Relaxed structures from a DFT study of these cases:
- the reaction C6H13S* → C6H12 + S* + H* at a full inhibitor layer of hexanethiol (bound by HexSH + OH* → C6H13S* + H2O; 4.2 per nm²) on amorphous HfO2 with 6.7 OH per nm²
- the reaction C6H13S* + H* → HexSH at a full inhibitor layer of hexanethiol (bound by HexSH + OH* → C6H13S* + H2O; 4.2 per nm²) on amorphous HfO2 with 6.7 OH per nm²

They can include metastable forms and reference structures, such as a clean host or a free molecule. Learned potentials proposed many of the starting structures, and made any amorphous part.

A slab (C24H60Hf28O58S4), relaxed in r2SCAN+rVV10 with the first 49 atoms held:
174
Lattice="11.0452 0 0 -0.3012 10.8186 0 0 0 35" pbc="T T F"
H 3.936 6.808 6
O 4.147 7.473 6.655
H 0.503 1.544 7.021
H 2.618 3.776 7.005
O 1.034 0.885 7.479
O 1.971 3.436 7.627
H 6.892 8.544 7.691
O 1.544 9.102 7.869
O 9.528 8.735 8.066
Hf 3.057 7.979 8.209
H 4.377 10.627 8.22
O 2.018 6.307 8.3
O 4.565 9.685 8.311
O 6.901 8.257 8.61
Hf -0.088 9.996 8.559
O 10.165 4.413 8.75
Hf 2.333 1.742 8.914
O 4.261 1.958 8.916
Hf 1.026 4.792 8.981
H 6.879 6.044 8.958
O 9.872 0.572 9.287
O 6.962 5.309 9.578
O 7.571 2.533 9.751
Hf 8.725 8.243 9.782
O 1.72 0.124 9.932
Hf 5.617 9.168 10.042
O 1.548 3.061 10.13
Hf 8.717 4.309 10.109
O 3.958 7.954 10.117
Hf 5.618 2.347 10.356
O 9.403 6.454 10.389
O 10.53 9.066 10.431
O 5.564 0.263 10.567
Hf 8.797 1.012 10.78
O 7.66 9.826 10.836
O 0.983 5.385 10.872
O 5.046 4.194 10.951
O 6.887 7.56 10.973
O 9.74 2.813 11.216
Hf 6.206 5.764 11.69
O 1.466 8.172 11.661
Hf 0.733 10.249 11.7
Hf -0.152 6.857 11.828
Hf 0.517 3.438 11.92
O 7.726 4.499 11.956
O 4.279 2.079 12.061
O 6.846 1.814 12.203
Hf 3.387 7.977 12.179
O 5.192 9.052 12.168
O 9.971 0.194 12.262
O 1.003 1.498 12.363
O 4.203 6.168 12.37
O 10.278 5.044 12.624
O 2.805 10.195 12.591
Hf 5.138 0.325 12.699
Hf 7.383 8.696 12.74
Hf 4.026 3.969 12.792
O 9.41 8.125 12.816
O 2.037 4.082 13.15
O 6.863 6.841 13.403
O 6.685 10.43 13.513
Hf 7.397 3.166 13.577
O 5.787 4.371 13.615
O 0.435 9.913 13.731
O 0.394 6.846 13.925
Hf 10.784 1.082 14.002
O 8.847 1.788 14.3
O -0.036 3.153 14.257
O 3.002 8.1 14.271
O 3.828 2.762 14.483
Hf 10.265 5.109 14.611
O 4.426 0.148 14.658
H 4.855 6.888 14.814
Hf 10.119 8.611 14.764
Hf 2.24 10.109 14.76
O 6.454 1.839 14.927
O 8.262 4.71 14.881
O 7.866 8.678 14.945
Hf 7.87 0.23 15.146
O 1.578 1.225 15.094
Hf 1.97 3.347 15.121
O 3.258 5.306 15.091
Hf 7.469 6.617 15.308
Hf 1.849 6.85 15.381
O 9.572 10.525 15.352
O 5.351 6.663 15.618
O 9.506 6.819 15.628
O 0.826 5.024 15.843
O 0.906 8.611 15.857
Hf 4.674 1.758 15.985
H 6.691 3.514 16.539
Hf 4.417 5.018 16.66
O 3.258 3.284 16.841
O 5.756 3.445 16.758
S 3.052 10.63 17.228
H 1.055 0.481 17.426
S 6.76 0.483 17.423
H 5.535 9.09 17.676
S 6.684 6.147 17.796
S 2.89 6.681 17.884
C 1.83 0.23 18.154
H 7.95 4.131 18.28
H 1.504 4.748 18.347
H 7.176 9.194 18.328
C 6.209 9.7 18.282
H 0.596 6.26 18.433
H 1.021 8.99 18.379
C 1.527 5.769 18.729
H 2.038 1.121 18.751
C 7.674 5.024 18.848
C 1.103 9.874 19.019
H 10.042 10.324 18.992
H 8.596 5.556 19.094
H 5.915 2.977 19.184
H 4.935 4.433 19.308
H 4.673 10.433 19.569
H 4.8 7.926 19.74
C 5.627 9.906 19.669
C -0.222 10.108 19.732
H 1.89 9.657 19.753
C 5.666 3.808 19.851
H 10.317 8.028 19.914
H 4.071 1.655 19.982
C 6.92 4.629 20.117
H 3.038 3.05 20.175
C 1.702 5.808 20.234
H 6.289 10.552 20.258
H 0.147 0.178 20.374
C 5.396 8.581 20.385
H 2.653 5.333 20.503
H 6.353 8.068 20.535
H 0.51 4.057 20.629
H 10.648 5.56 20.641
H 1.769 6.85 20.568
C 10.409 8.905 20.57
H 8.31 9.35 20.618
C 3.757 2.416 20.707
H 7.607 4.041 20.738
H 6.667 5.529 20.688
C 0.554 5.106 20.948
C 4.975 3.253 21.087
H 0.164 8.667 21.284
C 9.104 9.1 21.329
H 8.565 7.005 21.48
H 3.701 9.206 21.544
H 2.207 1.169 21.585
H 5.684 2.632 21.65
C 4.682 8.743 21.719
H 4.678 4.068 21.76
H 4.032 6.701 21.76
C 3.083 1.744 21.895
H 9.201 9.965 21.995
C 8.708 7.871 22.135
H 3.769 1.057 22.398
H 5.235 9.44 22.363
C 0.673 5.176 22.463
C 4.484 7.421 22.451
H 2.752 2.481 22.631
H 5.462 7.006 22.721
H 7.778 8.027 22.685
H 1.629 4.736 22.774
H 0.712 6.228 22.774
H 10.549 3.424 22.889
H 9.624 4.912 22.867
H 9.486 7.609 22.858
C 10.577 4.477 23.191
H 2.621 7.928 23.431
C 3.615 7.555 23.693
H 3.487 6.6 24.206
H 4.052 8.26 24.404
C 10.7 4.58 24.705
H 10.707 5.625 25.025
H 0.586 4.126 25.052
H 9.874 4.081 25.213

A slab (C24H62Hf28O58S5), relaxed in r2SCAN+rVV10 with the first 49 atoms held:
177
Lattice="11.0452 0 0 -0.3012 10.8186 0 0 0 35" pbc="T T F"
H 3.936 6.808 6
O 4.147 7.473 6.655
H 0.503 1.544 7.021
H 2.618 3.776 7.005
O 1.034 0.885 7.479
O 1.971 3.436 7.627
H 6.892 8.544 7.691
O 1.544 9.102 7.869
O 9.528 8.735 8.066
Hf 3.057 7.979 8.209
H 4.377 10.627 8.22
O 2.018 6.307 8.3
O 4.565 9.685 8.311
O 6.901 8.257 8.61
Hf -0.088 9.996 8.559
O 10.165 4.413 8.75
Hf 2.333 1.742 8.914
O 4.261 1.958 8.916
Hf 1.026 4.792 8.981
H 6.879 6.044 8.958
O 9.872 0.572 9.287
O 6.962 5.309 9.578
O 7.571 2.533 9.751
Hf 8.725 8.243 9.782
O 1.72 0.124 9.932
Hf 5.617 9.168 10.042
O 1.548 3.061 10.13
Hf 8.717 4.309 10.109
O 3.958 7.954 10.117
Hf 5.618 2.347 10.356
O 9.403 6.454 10.389
O 10.53 9.066 10.431
O 5.564 0.263 10.567
Hf 8.797 1.012 10.78
O 7.66 9.826 10.836
O 0.983 5.385 10.872
O 5.046 4.194 10.951
O 6.887 7.56 10.973
O 9.74 2.813 11.216
Hf 6.206 5.764 11.69
O 1.466 8.172 11.661
Hf 0.733 10.249 11.7
Hf -0.152 6.857 11.828
Hf 0.517 3.438 11.92
O 7.726 4.499 11.956
O 4.279 2.079 12.061
O 6.846 1.814 12.203
Hf 3.387 7.977 12.179
O 5.192 9.052 12.168
O 10.021 0.203 12.236
O 4.196 6.152 12.369
O 1.062 1.527 12.453
O 10.233 5.066 12.565
O 2.821 10.12 12.568
Hf 5.18 0.326 12.672
Hf 7.374 8.68 12.745
Hf 4.016 3.948 12.797
O 9.415 8.161 12.812
O 2.034 4.208 13.157
O 6.81 6.841 13.411
O 6.721 10.445 13.464
Hf 7.367 3.17 13.596
O 5.749 4.343 13.63
O 0.513 10.032 13.808
O 0.381 6.844 13.902
Hf 10.723 1.124 14.005
O -0.063 3.228 14.124
O 8.821 1.794 14.3
O 3.051 8 14.299
O 3.678 2.714 14.529
Hf 10.2 5.156 14.548
O 4.446 0.089 14.572
Hf 2.359 9.86 14.742
O 8.231 4.733 14.838
Hf 10.133 8.618 14.757
O 6.427 1.816 14.918
O 7.815 8.691 14.939
H 4.786 6.886 15.032
Hf 7.839 0.197 15.144
Hf 1.885 3.495 15.11
Hf 7.43 6.637 15.324
O 9.537 10.519 15.308
O 3.227 5.246 15.366
O 1.112 1.58 15.538
Hf 1.837 6.77 15.456
O 9.471 6.848 15.593
O 5.355 6.668 15.788
O 0.884 8.549 15.816
O 0.707 5.059 15.877
Hf 4.622 1.636 15.951
H 1.574 1.024 16.236
H 6.544 3.435 16.646
O 5.594 3.395 16.792
O 3.106 3.184 16.916
Hf 4.457 5.101 17.023
S 2.75 10.805 17.072
S 6.646 0.394 17.361
H 9.065 4.912 17.665
S 3.015 7.201 17.708
H 5.345 9.049 17.696
H 2.766 3.002 17.802
S 6.948 6.019 17.793
H 7.831 3.83 18.335
H 7.014 9.112 18.301
C 6.061 9.644 18.265
C 8.236 4.847 18.374
H 0.738 7.481 18.362
C 1.587 6.989 18.848
H 1.382 5.922 18.947
H 4.263 2.199 19.16
S 3.963 4.613 19.448
H 5.785 3.025 19.456
H 4.544 10.379 19.581
C 5.545 9.938 19.662
C 4.743 2.972 19.772
C 8.712 5.174 19.781
H 8.984 6.234 19.827
H 9.635 4.609 19.965
H 4.893 7.917 20.065
H 2.123 8.677 20.059
H 6.188 10.691 20.132
C 1.863 7.622 20.2
C 5.501 8.695 20.541
H 6.726 5.298 20.619
H 6.511 8.274 20.628
H 2.729 7.13 20.654
H -0.212 7.982 20.655
H 7.532 3.76 20.882
C 7.695 4.846 20.865
H 2.824 1.459 21.12
C 0.655 7.497 21.121
C 4.652 2.586 21.239
H 0.391 6.437 21.233
H 5.283 1.7 21.393
H 2.602 3.152 21.54
C 3.241 2.28 21.719
H 5.082 3.388 21.848
H 3.929 9.375 21.849
C 4.961 9.007 21.93
C 8.147 5.312 22.242
H 8.207 6.408 22.246
H 9.167 4.956 22.434
H 1.162 9.163 22.386
H 5.542 9.831 22.366
H 4.393 7.002 22.463
C 0.894 8.104 22.497
H 6.029 7.431 22.909
C 5.004 7.815 22.876
H 9.864 8.431 22.942
H 1.763 7.618 22.959
H 6.206 5.144 23.148
H 1.341 0.828 23.168
C 3.198 1.912 23.196
H 3.817 1.022 23.371
H 7.24 3.756 23.414
C 7.237 4.852 23.373
C 10.738 7.977 23.424
H 1.169 2.536 23.518
H 10.494 6.918 23.552
C 1.792 1.658 23.724
H 3.659 2.72 23.779
C 4.543 8.16 24.285
H 3.524 8.558 24.279
C 7.652 5.422 24.723
H 7.618 6.515 24.71
H 5.189 8.923 24.729
H 0.127 9.691 24.675
C -0.076 8.623 24.782
H 4.558 7.288 24.941
H 8.674 5.128 24.975
C 1.775 1.354 25.216
H 0.782 8.175 25.289
H 2.359 0.458 25.439
H 10.101 8.512 25.434
H 6.998 5.078 25.526
H 0.761 1.192 25.587
H 2.209 2.18 25.785

A molecule (C6H12), relaxed in r2SCAN+rVV10:
18
C6H12
C -0.82 -0.64 2.646
C -0.903 -0.814 1.136
C -0.043 0.19 0.381
C -0.118 0.018 -1.138
C 0.693 1.033 -1.873
C 1.713 0.76 -2.678
H -1.441 -1.368 3.17
H -1.153 0.357 2.944
H 0.206 -0.763 2.998
H -1.943 -0.715 0.808
H -0.594 -1.829 0.863
H -0.353 1.208 0.646
H 1.001 0.096 0.701
H -1.169 0.1 -1.443
H 0.213 -0.989 -1.413
H 0.418 2.073 -1.703
H 2.272 1.544 -3.174
H 2.02 -0.262 -2.871
